Relaxed structures: I41md TaAs(103) on R-3m CdCN2(01-12)

2 cells of TaAs(103) on 3 of CdCN2(01-12), with [010] along [2-1-10]; the film is strained by +2.8% and +1.6% in the plane and −1.3% along its normal. The learned potential PET-MAD placed the film on the substrate, for up to three pairs of terminations. DFT then relaxed up to 6 Å on each side of the interface, with the rest of the substrate held and the rest of the film rigid, and the same atoms of each slab alone.

The interface (20 As, 21 C, 21 Cd, 42 N and 20 Ta atoms), relaxed in r2SCAN+rVV10:
124
Lattice="3.5329 0 0 0 15.8178 0 0 0 44.8" pbc="T T F"
N 1.77 1.879 6.942
N 1.77 7.151 6.942
N 1.77 12.424 6.942
C 1.769 0.704 7.255
Cd 0.003 3.27 7.341
C 1.769 5.977 7.255
Cd 0.003 8.543 7.341
C 1.769 11.249 7.255
Cd 0.003 13.815 7.341
N 1.769 4.783 7.592
N 1.769 10.055 7.592
N 1.769 15.328 7.592
N 3.532 3.132 9.693
N 3.532 8.405 9.693
N 3.532 13.677 9.693
Cd 1.765 4.621 10.03
Cd 1.765 9.894 10.03
Cd 1.765 15.167 10.03
C 0 1.978 10.101
C 0 7.251 10.101
C 0 12.524 10.101
N 0.001 0.822 10.508
N 0.001 6.094 10.508
N 0.001 11.367 10.508
N 1.766 4.309 12.391
N 1.766 9.581 12.391
N 1.766 14.854 12.391
Cd 0 0.538 12.867
C 1.766 3.175 12.867
Cd 0 5.811 12.867
C 1.766 8.447 12.867
Cd 0 11.083 12.867
C 1.766 13.72 12.867
N 1.766 2.04 13.343
N 1.766 7.313 13.343
N 1.766 12.585 13.343
N 0 0.22 15.212
N 0 5.492 15.212
N 0 10.765 15.212
Cd 1.766 1.722 15.688
C 0 4.358 15.688
Cd 1.766 6.994 15.688
C 0 9.631 15.688
Cd 1.766 12.267 15.688
C 0 14.903 15.688
N 0 3.224 16.164
N 0 8.496 16.164
N 0 13.769 16.164
N 1.766 1.403 18.034
N 1.766 6.676 18.034
N 1.766 11.948 18.034
C 1.766 0.269 18.509
Cd 0 2.905 18.509
C 1.766 5.542 18.509
Cd 0 8.178 18.509
C 1.766 10.814 18.509
Cd 0 13.451 18.509
N 1.766 4.407 18.985
N 1.766 9.68 18.985
N 1.766 14.953 18.985
N 3.429 7.875 20.825
N 0.042 2.648 20.902
N 0.038 13.1 20.874
C 0.065 1.471 21.27
Cd 1.812 4.165 21.332
Cd 1.655 9.381 21.282
C 3.476 11.965 21.331
Cd 1.831 14.634 21.318
C 3.514 6.775 21.361
N 0.083 0.302 21.632
N 3.391 10.828 21.791
N 0.063 5.675 21.903
N 1.478 8.908 23.567
N 1.865 14.389 23.718
N 1.873 4.003 23.751
N 1.973 1.563 23.939
C 1.937 2.76 23.88
Cd 0.143 0.07 24.044
C 1.697 13.191 24
Cd 3.307 10.613 24.179
Cd 0.067 5.229 24.277
C 1.278 7.972 24.29
N 1.544 12.019 24.269
N 1.068 7.052 25.112
As 0.872 1.113 26.721
As 2.785 9.261 26.657
As 0.91 4.608 27.2
Ta 0.979 7.316 27.214
As 2.752 12.627 27.229
Ta 2.678 15.241 27.522
Ta 2.678 2.756 27.916
Ta 0.979 10.749 27.949
As 2.724 6.871 29.136
As 0.922 14.737 29.308
As 0.919 2.366 29.81
Ta 0.942 4.998 29.801
As 2.735 10.242 29.825
Ta 2.706 12.862 29.849
Ta 0.958 8.369 30.424
Ta 2.692 0.477 30.453
As 2.709 4.55 31.747
As 0.942 12.458 31.747
As 0.939 0.052 32.343
As 2.705 7.96 32.343
Ta 0.943 2.698 32.388
Ta 2.709 10.607 32.388
Ta 0.94 6.09 32.973
Ta 2.707 13.998 32.973
As 2.709 2.291 34.303
As 0.942 10.2 34.303
As 2.706 5.621 34.822
As 0.94 13.529 34.822
Ta 0.942 0.409 34.981
Ta 2.708 8.318 34.981
Ta 0.942 3.731 35.709
Ta 2.708 11.64 35.709
As 0.943 7.708 36.984
As 2.709 15.617 36.984
Ta 2.709 5.906 37.256
Ta 0.943 13.814 37.256
Ta 0.942 1.586 37.503
Ta 2.708 9.495 37.503
As 2.708 3.462 37.848
As 0.941 11.371 37.848

The strained slab of I41md TaAs(103) alone (20 As and 20 Ta atoms), relaxed in r2SCAN+rVV10:
40
Lattice="3.5329 0 0 0 15.8178 0 0 0 25.6" pbc="T T F"
As 0.938 1.149 7.194
As 2.704 9.058 7.194
As 0.938 4.691 7.751
As 2.704 12.6 7.751
Ta 0.938 7.364 8.054
Ta 2.704 15.273 8.054
Ta 2.704 2.792 8.443
Ta 0.938 10.701 8.443
As 2.704 6.796 9.824
As 0.938 14.705 9.824
As 0.938 2.314 10.342
As 2.704 10.223 10.342
Ta 0.938 4.926 10.379
Ta 2.705 12.834 10.379
Ta 2.703 0.436 10.989
Ta 0.937 8.345 10.989
As 2.705 4.508 12.295
As 0.939 12.417 12.295
As 0.936 0.01 12.891
Ta 0.939 2.657 12.936
As 2.702 7.919 12.891
Ta 2.706 10.565 12.936
Ta 0.937 6.048 13.521
Ta 2.703 13.957 13.521
As 2.705 2.25 14.851
As 0.939 10.159 14.851
As 2.703 5.579 15.37
As 0.937 13.488 15.37
Ta 0.939 0.367 15.529
Ta 2.705 8.276 15.529
Ta 0.939 3.69 16.257
Ta 2.705 11.599 16.257
As 0.94 7.667 17.532
As 2.706 15.576 17.532
Ta 2.706 5.864 17.804
Ta 0.939 13.773 17.804
Ta 0.939 1.545 18.051
Ta 2.705 9.454 18.051
As 2.704 3.42 18.396
As 0.938 11.329 18.396
